Relaxed structures: amorphous Co74P18Zr8

A learned potential made each cell by melting and quenching, and DFT then relaxed it at 0 K.

A cell of the glass, with its volume free (Co74P18Zr8), relaxed in r2SCAN:
100
Lattice="10.5763 0 0 0 10.5763 0 0 0 10.5763" pbc="T T T"
Co 2.394 9.152 0.038
P 8.743 9.295 0.013
P 9.15 6.076 0.111
Co 7.251 2.616 0.52
Co 4.821 2.758 0.456
Co 9.417 3.963 0.514
Co 6.971 4.992 0.523
Co 0.212 7.607 0.536
Co 7.359 7.36 0.772
P 2.601 2.767 0.969
Co 6.72 9.9 1.005
Co 4.386 0.353 1.058
Co 4.646 8.568 1.134
Co 1.626 0.808 1.302
Zr 1.145 5.062 1.43
Zr 9.164 1.062 1.542
Co 5.08 6.4 1.664
Co 2.505 7.465 1.863
Co 3.746 4.527 1.953
Co 0.445 2.726 2.144
Co 9.021 8.618 2.13
Co 0.705 9.367 2.074
P 5.975 3.707 2.231
Co 9.24 6.172 2.26
Co 6.535 1.529 2.417
Co 2.927 9.74 2.41
Co 8.462 3.607 2.565
Co 6.971 5.661 2.862
Co 6.619 7.995 2.912
P 0.48 7.125 3.003
Co 5.293 10.026 3.12
Zr 3.92 1.897 3.213
Co 7.692 10.045 3.364
Co 4.281 7.805 3.572
Co 1.216 0.782 3.713
Co 2.545 5.883 3.731
Co 0.072 4.757 3.85
P 9.815 10.379 3.8
P 1.539 3.019 4.075
Co 4.888 5.568 4.052
Co 6.595 3.603 4.363
P 8.562 5.011 4.379
Co 8.681 7.84 4.534
Co 0.718 8.938 4.466
Co 6.657 1.019 4.649
Co 3.009 9.802 4.595
Zr 9.463 2.385 4.711
Co 3.499 3.849 4.885
Co 6.242 8.955 5.13
Co 6.933 6.371 5.177
Co 0.854 6.699 5.211
P 4.774 0.256 5.254
P 2.925 7.779 5.418
Co 8.403 10.09 5.684
Co 10.564 0.142 5.974
Co 5.026 2.31 6.021
Co 1.242 4.073 5.997
Co 4.922 7.111 6.135
Zr 2.516 1.294 6.173
P 7.217 2.354 6.211
Co 5.403 4.722 6.241
Co 2.925 5.773 6.336
Co 7.901 4.361 6.471
Co 9.165 6.249 6.581
Co 10.038 8.389 6.553
Co 1.68 9.052 6.694
Co 4.179 9.493 6.824
Co 7.693 8.137 6.885
P 0.287 2.149 6.998
Co 3.557 3.553 7.346
Zr 6.526 0.106 7.447
Co 10.108 4.149 7.522
Co 0.826 6.584 7.477
Co 8.83 1.727 7.559
Co 6.769 6.131 7.809
P 5.539 8.154 7.925
P 1.895 4.777 8.096
Co 0.806 0.371 8.246
Co 4.346 1.38 8.249
Co 3.234 7.761 8.237
Co 9.269 9.828 8.183
Co 4.398 5.634 8.267
P 2.778 10.068 8.402
Zr 6.203 3.348 8.566
Co 9.248 7.387 8.822
Co 8.467 4.979 8.919
Co 0.857 8.403 8.899
Co 7.146 8.733 9.265
P 8.648 2.761 9.469
Co 0.411 5.494 9.545
Co 4.71 9.654 9.488
Co 7.965 0.63 9.699
Zr 0.664 2.642 9.668
Co 2.852 1.062 9.946
Co 2.924 4.163 9.893
Co 5.335 7.196 9.919
P 5.843 1.012 10.03
Co 2.599 6.694 10.163
P 4.84 5.07 10.356
Co 0.131 10.158 10.352

A cell of the glass, with its volume free (Co74P18Zr8), relaxed in r2SCAN:
100
Lattice="10.5095 0 0 0 10.5095 0 0 0 10.5095" pbc="T T T"
Co 0.071 9.714 0.08
Co 2.91 3.552 0.152
Co 4.983 4.881 0.21
P 9.516 1.17 0.259
Co 8.361 6.947 0.425
Co 1.272 1.52 0.463
Co 0.764 4.171 0.573
Co 4.27 7.187 0.558
P 9.288 5.113 1.019
P 6.569 2.806 1.112
Zr 0.723 7.189 1.151
P 6.786 9.368 1.208
Co 8.82 2.987 1.428
P 2.858 5.402 1.371
P 3.224 1.852 1.465
Co 2.139 9.683 1.452
Co 7.723 0.817 1.587
Co 4.632 9.298 1.601
Co 7.029 4.943 1.712
Co 5.184 1.147 1.808
Co 8.797 8.826 1.921
Co 6.446 7.418 2.147
Co 10.23 0.365 2.214
Co 4.678 3.604 2.186
Co 2.21 3.513 2.645
Co 4.557 5.971 2.653
Co 3.083 7.897 2.734
Co 0.101 4.877 2.785
Co 8.705 6.477 2.811
Co 1.915 0.896 3.024
Co 0.093 2.579 3.116
Co 0.757 8.937 3.26
Co 6.659 2.637 3.392
Co 2.182 5.934 3.43
Co 8.613 4.032 3.62
Zr 6.307 10.337 3.748
Co 8.634 1.418 3.801
Co 3.5 9.896 3.781
Co 4.005 1.808 3.933
P 0.166 6.864 3.929
P 9.047 9.764 3.869
Co 5.031 8.034 4.133
Zr 6.423 5.522 4.284
Co 7.558 7.99 4.26
Co 3.626 4.197 4.532
Co 0.399 0.341 4.79
Co 1.749 2.455 4.801
Co 9.082 5.835 5.193
Co 3.872 6.354 5.208
P 5.428 2.793 5.299
Co 9.781 2.826 5.337
Co 9.8 8.492 5.424
Zr 1.094 4.812 5.529
Zr 1.897 8.113 5.649
Co 2.596 0.433 5.689
Co 7.11 1.396 5.71
Co 7.613 3.652 5.735
P 4.441 9.049 6.079
Co 9.046 0.385 6.184
Co 6.739 9.416 6.176
P 7.97 7.457 6.341
Co 4.904 0.693 6.369
Co 5.304 4.621 6.489
Co 5.763 7.181 6.491
Co 3.379 2.774 6.555
Co 7.424 5.45 7.068
Co 0.498 9.791 7.098
Zr 0.795 1.969 7.239
Co 3.192 5.227 7.183
Co 9.623 4.433 7.421
Co 9.905 6.96 7.373
Co 8.481 2.419 7.547
Co 8.673 9.109 7.644
Co 6.003 2.687 7.682
Co 3.486 7.549 7.722
P 1.354 6.181 7.815
Co 3.016 9.943 7.895
Co 7.129 0.431 7.965
P 4.816 0.894 8.549
Co 5.221 5.974 8.512
Co 9.541 0.581 8.64
Co 1.497 4.07 8.644
Co 7.566 7.161 8.66
Co 2.84 1.914 8.837
P 4.067 3.971 8.766
Zr 5.537 8.772 8.801
Co 1.244 8.086 8.892
P 1.321 0.145 9.094
Co 9.944 3.032 9.505
Zr 7.543 4.416 9.466
Co 10.234 5.701 9.459
P 9.615 7.981 9.464
Co 2.629 5.993 9.702
Co 7.628 1.889 9.787
Co 5.09 2.487 10.048
P 3.033 8.527 9.984
Co 8.126 9.587 9.952
Co 6.022 0.251 10.302
Co 3.583 0.201 10.382
P 6.275 6.605 10.467

A cell of the glass, with its volume free (Co74P18Zr8), relaxed in r2SCAN:
100
Lattice="10.5446 0 0 0 10.5446 0 0 0 10.5446" pbc="T T T"
Zr 10.07 7.193 0.032
P 10.096 2.231 0.195
Co 10.29 4.474 0.215
Co 3.775 8.946 0.402
Co 1.823 2.418 0.582
P 5.315 10.515 0.691
Co 1.572 9.644 0.849
Co 3.989 6.218 0.911
Co 9.708 0.305 1.012
Co 7.68 7.294 0.985
P 2.165 7.45 1.025
Co 8.185 3.253 1.06
Co 6.402 5.149 1.163
Co 3.354 0.712 1.632
Co 4.554 3.63 1.647
Co 2.35 4.482 1.588
Co 6.141 1.758 1.702
P 8.729 5.32 1.737
Co 7.371 9.988 1.758
Co 5.412 7.883 2.029
Co 0.672 5.967 2.144
P 8.953 8.554 2.27
P 8.252 1.537 2.47
Co 0.566 8.354 2.508
Co 1.195 0.511 2.558
Zr 10.459 3.184 2.714
P 5.098 5.721 2.821
Co 2.971 9.161 2.86
Co 5.161 10.315 2.928
Co 2.525 2.545 2.971
Co 3.021 6.688 3.14
Zr 6.952 3.73 3.445
Co 9.528 10.518 3.41
P 4.736 1.982 3.46
Zr 7.412 6.771 3.761
Co 1.723 4.72 3.927
Co 4.07 4.214 3.966
Co 9.802 5.541 3.991
P 4.989 8.519 4.031
Co 6.827 1.114 4.123
Co 7.174 9.33 4.249
Co 3.205 0.627 4.395
Co 9.555 8.281 4.426
Co 1.074 9.566 4.413
Co 1.113 7.114 4.499
Co 0.807 1.414 4.623
Co 9.005 2.141 4.575
Co 2.563 2.933 5.323
Co 3.227 8.359 5.294
Co 5.833 5.089 5.429
Co 0.11 3.658 5.489
Co 5.125 2.515 5.553
Co 8.362 4.485 5.634
Co 3.187 5.779 5.616
Co 5.59 7.44 5.754
P 7.286 2.452 5.872
P 1.022 5.538 6.031
P 2.262 10.207 6.116
Zr 5.454 10.365 6.122
Zr 9.232 10.523 6.102
Co 9.66 6.877 6.264
Co 7.771 8.383 6.386
P 7.459 6.18 6.644
Co 0.952 8.387 6.603
P 4.365 4.201 6.794
Co 0.793 1.863 6.855
Co 3.234 1.293 7.132
Co 9.166 2.57 7.08
P 3.909 7.223 7.13
Co 2.171 3.95 7.452
Co 6.985 3.995 7.777
Co 1.85 6.506 7.839
Co 3.361 9.266 7.795
Co 7.101 1.543 7.938
Co 5.69 6.017 7.9
Co 5.727 8.462 7.919
Co 1.071 10.431 7.966
Co 5.005 2.385 8.132
Zr 9.983 4.932 8.079
Co 9.719 8.644 8.085
Co 7.468 9.848 8.25
Co 7.814 7.339 8.77
Co 5.131 0.068 8.903
Co 9.379 0.786 8.888
Co 0.489 2.758 8.929
P 2.626 2.37 8.995
Co 8.554 2.997 9.28
Co 3.944 7.288 9.273
Co 1.736 8.342 9.327
Zr 4.133 4.546 9.51
Co 2.753 0.232 9.661
Co 7.788 5.185 9.792
P 0.109 9.789 9.812
Co 6.307 3.145 10.115
Co 1.759 5.772 10.068
P 5.899 6.63 10.099
Co 8.487 9.271 10.219
Co 7.286 0.867 10.255
Co 6.204 8.775 10.253
Co 4.361 1.908 10.407

A cell of the glass, with its volume free (Co74P18Zr8), relaxed in r2SCAN:
100
Lattice="10.5427 0 0 0 10.5427 0 0 0 10.5427" pbc="T T T"
Co 9.965 2.953 0.036
Co 1.325 10.182 0.219
Co 1.826 2.082 0.442
P 3.375 4.035 0.424
P 3.278 0.424 0.633
Co 5.872 8.228 0.727
P 0.254 8.431 0.751
Zr 7.606 5.703 0.909
Co 7.619 2.577 1.124
Zr 7.16 10.53 1.079
Co 5.532 3.627 1.182
Co 8.671 8.333 1.418
Zr 10.188 0.92 1.702
Co 4.883 5.924 1.657
Zr 2.676 8.145 1.9
Co 4.707 10.032 1.938
Co 2.58 5.404 1.982
Zr 0.009 6.102 1.993
Co 0.795 3.491 2.122
Co 3.318 2.771 2.224
P 9.176 3.646 2.193
Co 5.65 1.816 2.744
Co 2.475 0.377 2.823
P 5.366 7.943 2.763
Co 0.079 8.656 3.001
Co 8.084 1.339 3.302
Co 6.536 5.844 3.287
P 8.746 9.771 3.316
Co 7.057 3.547 3.452
Co 8.263 7.42 3.493
Co 4.684 4.178 3.634
P 1.389 2.077 3.666
Co 6.493 9.886 3.684
Co 8.836 5.155 3.917
P 4.499 0.468 4.004
Co 4.066 6.392 3.969
Co 3.86 8.939 4.129
Co 9.821 2.934 4.227
Co 1.894 7.249 4.216
Co 0.091 0.388 4.298
Zr 1.786 4.616 4.317
P 1.657 9.445 4.29
Co 3.504 2.318 4.636
Co 10.156 6.935 4.776
Co 6.205 7.749 4.766
Co 6.366 1.398 5.101
Co 5.928 5.456 5.423
Co 8.338 8.954 5.399
P 7.955 3.084 5.484
Co 8.897 1.095 5.69
Co 1.162 2.378 5.855
Co 5.433 3.264 5.948
Co 5.208 9.835 5.865
Co 10.128 4.847 6.005
Co 8.021 6.556 6.009
Co 4.289 7.366 6.122
Co 0.067 9.052 6.057
Co 3.732 4.977 6.248
Co 2.501 8.81 6.25
Co 3.155 0.523 6.26
Co 1.666 6.517 6.409
P 7.189 10.442 6.584
P 1.655 4.248 6.968
Co 6.545 8.173 7.021
Co 0.941 0.526 7.147
Co 7.402 4.44 7.079
P 10.075 6.834 7.08
Co 3.364 2.661 7.174
Co 5.003 1.037 7.629
Co 7.214 1.941 7.581
Co 5.447 5.87 7.637
Co 9.282 0.051 7.698
Zr 9.694 2.924 7.693
Co 8.754 8.319 7.869
Co 4.193 9.304 7.879
Co 3.204 7.018 8.212
Co 5.388 3.558 8.259
Co 0.653 5.489 8.442
Co 7.561 6.267 8.648
Zr 1.032 8.627 8.566
Co 1.536 2.791 8.728
Co 2.749 0.513 8.768
Co 3.159 4.704 8.806
Co 6.992 9.991 8.756
Co 5.536 7.764 9.057
Co 7.555 3.804 9.429
P 0.194 1.003 9.461
Co 8.485 1.346 9.635
P 9.521 4.93 9.704
P 6.301 1.895 9.809
Co 4.073 2.32 9.797
Co 5.457 5.271 9.882
Co 9.682 7.073 9.922
Co 5.051 10.511 9.904
P 7.689 8.171 9.959
Co 9.409 9.673 9.966
Co 3.402 8.893 10.076
Co 1.768 6.716 10.305
P 3.965 6.82 10.411
Co 1.271 4.47 10.532
